Relaxed crystal structures

TiNb2Ni9 (Pmmn), relaxed in r2SCAN:
{"group": "Pmmn", "origin": 1, "cell": {"a": 5.062, "b": 12.486, "c": 4.501}, "sites": [["Ti", "2a", 0, 0, 0.6494], ["Nb", "4e", 0, 0.3339, 0.6527], ["Ni", "2b", 0, 0.5, 0.3124], ["Ni", "4e", 0, 0.1655, 0.3147], ["Ni", "4f", 0.2446, 0, 0.1575], ["Ni", "8g", 0.2495, 0.3341, 0.1611]]}

ZrNi3 (P63/mmc), no spin, relaxed in r2SCAN:
{"group": "P6_3/mmc", "cell": {"a": 5.269, "c": 4.267}, "sites": [["Zr", "2c", "1/3", "2/3", 0.25], ["Ni", "6h", 0.8448, 0.6896, 0.25]]}

ScZr2Ni9 (P63/mmc), relaxed in r2SCAN:
{"group": "P6_3/mmc", "cell": {"a": 5.267, "c": 12.692}, "sites": [["Sc", "2c", "1/3", "2/3", 0.25], ["Zr", "4f", "1/3", "2/3", 0.5837], ["Ni", "6h", 0.8453, 0.6906, 0.25], ["Ni", "12k", 0.845, 0.69, 0.5833]]}

TiNi3 (P63/mmc), no spin, relaxed in r2SCAN:
{"group": "P6_3/mmc", "cell": {"a": 5.053, "c": 8.237}, "sites": [["Ti", "2a", 0, 0, 0], ["Ti", "2c", "1/3", "2/3", 0.25], ["Ni", "6g", 0.5, 0, 0], ["Ni", "6h", 0.8278, 0.6556, 0.25]]}

HfTi2Ni9 (P63/mmc), relaxed in PBEsol:
{"group": "P6_3/mmc", "cell": {"a": 5.09, "c": 12.472}, "sites": [["Hf", "2b", 0, 0, 0.25], ["Ti", "4f", "1/3", "2/3", 0.0889], ["Ni", "6h", 0.5067, 0.0134, 0.25], ["Ni", "12k", 0.8312, 0.6624, 0.0794]]}

Ti2Ni9Ge (R-3m), relaxed in r2SCAN:
{"group": "R-3m", "cell": {"a": 5.036, "c": 18.473}, "sites": [["Ge", "3a", 0, 0, 0], ["Ti", "6c", 0, 0, 0.2179], ["Ni", "9e", 0.5, 0, 0], ["Ni", "18h", 0.4957, 0.5043, 0.223]]}

HfTi2Ni9 (R-3m), relaxed in r2SCAN:
{"group": "R-3m", "cell": {"a": 5.118, "c": 56.175}, "sites": [["Hf", "3a", 0, 0, 0], ["Hf", "6c", 0, 0, 0.0745], ["Ti", "6c", 0, 0, 0.704], ["Ti", "6c", 0, 0, 0.4453], ["Ti", "6c", 0, 0, 0.1473], ["Ni", "9e", 0.5, 0, 0], ["Ni", "18h", 0.5102, 0.4898, 0.704], ["Ni", "18h", 0.5003, 0.4997, 0.0748], ["Ni", "18h", 0.4916, 0.5084, 0.4456], ["Ni", "18h", 0.4992, 0.5008, 0.1487]]}

HfTi2Ni9 (C2/m), no spin, relaxed in r2SCAN:
{"group": "C2/m", "cell": {"a": 8.853, "b": 15.366, "c": 6.902, "beta": 115.28}, "sites": [["Hf", "2a", 0, 0, 0], ["Ti", "4g", 0, 0.3335, 0], ["Hf", "4i", 0.2169, 0, 0.6567], ["Ti", "8j", 0.2191, 0.3333, 0.6559], ["Ni", "4g", 0, 0.171, 0], ["Ni", "2b", 0, 0.5, 0], ["Ni", "8j", 0.254, 0.0868, 0.0046], ["Ni", "4e", 0.25, 0.25, 0], ["Ni", "8j", 0.9764, 0.2494, 0.6687], ["Ni", "8j", 0.9766, 0.093, 0.6702], ["Ni", "8j", 0.9775, 0.4183, 0.6684], ["Ni", "4i", 0.7102, 0, 0.6689], ["Ni", "8j", 0.7181, 0.3296, 0.6693]]}

HfTi2Ni9 (Cmcm), relaxed in r2SCAN:
{"group": "Cmcm", "cell": {"a": 15.362, "b": 8.849, "c": 8.324}, "sites": [["Hf", "4a", 0, 0, 0], ["Hf", "4c", 0, 0.3303, 0.25], ["Ti", "8e", 0.3335, 0, 0], ["Ti", "8g", 0.3328, 0.3342, 0.25], ["Ni", "4b", 0, 0.5, 0], ["Ni", "8e", 0.1709, 0, 0], ["Ni", "8d", 0.25, 0.25, 0], ["Ni", "16h", 0.087, 0.2523, 0.9959], ["Ni", "4c", 0, 0.821, 0.25], ["Ni", "8g", 0.33, 0.8283, 0.25], ["Ni", "8g", 0.0926, 0.0859, 0.25], ["Ni", "8g", 0.2496, 0.0869, 0.25], ["Ni", "8g", 0.4184, 0.0876, 0.25]]}

TiNi3 (Pm-3m), no spin, relaxed in r2SCAN:
{"group": "Pm-3m", "cell": {"a": 3.572}, "sites": [["Ti", "1a", 0, 0, 0], ["Ni", "3c", 0, 0.5, 0.5]]}
